Relaxed surfaces of La2Al3Si (Pmm2)

Miller indices refer to the conventional cell with roughly a = 4.4 Å, b = 4.4 Å, c = 7.5 Å. A slab's termination, or an adsorbate's site, needn't be the most stable one. Unless it was free, the lattice is the bulk crystal's, which may come from another functional.

A (010) slab with CO added as an adsorbate (Al12CLa8OSi4), relaxed in RPBE with the first 12 atoms held:
26
Lattice="4.3895 7.598 0 -4.3895 7.598 0 0 0 22.3257" pbc="T T F"
Al 0 5.197 6.588
Al 0 12.795 6.588
Si -2.195 6.395 6.776
Si 2.195 6.395 6.776
Al -2.195 8.858 6.767
Al 2.195 8.858 6.767
Al 0 2.586 6.851
Al 0 10.184 6.851
La 0 0 8.799
La -2.195 3.921 8.799
La 2.195 3.921 8.799
La 0 7.598 8.799
Al 0 12.727 10.883
Al 0 2.574 10.997
Si -2.178 6.385 11.046
Si 2.179 6.385 11.045
Al 0 10.16 10.963
Al 0 5.123 11.138
Al -2.2 8.888 11.193
Al 2.2 8.888 11.193
La 0 7.588 13.067
La -1.999 11.606 13.196
La 1.999 11.606 13.197
La 0 14.967 13.156
C 0 12.844 14.189
O 0 11.58 14.649

A (010) slab with CO added as an adsorbate (Al12CLa8OSi4), relaxed in RPBE with the first 12 atoms held:
26
Lattice="4.3895 7.598 0 -4.3895 7.598 0 0 0 22.3257" pbc="T T F"
Al 0 5.197 6.588
Al 0 12.795 6.588
Si -2.195 6.395 6.776
Si 2.195 6.395 6.776
Al -2.195 8.858 6.767
Al 2.195 8.858 6.767
Al 0 2.586 6.851
Al 0 10.184 6.851
La 0 0 8.799
La -2.195 3.921 8.799
La 2.195 3.921 8.799
La 0 7.598 8.799
Si -2.206 6.403 10.92
Al -2.194 8.92 10.94
Al 0.008 5.148 10.986
Al 2.196 8.876 10.962
Al -0.001 12.745 10.971
Al -0.02 2.579 11.193
Al 0.021 10.182 11.246
Si 2.206 6.392 11.259
La 2.169 3.879 13.068
La -2.176 4.159 13.227
La -4.154 7.543 13.195
La -0.287 7.495 13.205
C -2.106 6.484 14.332
O -3.218 5.838 14.721
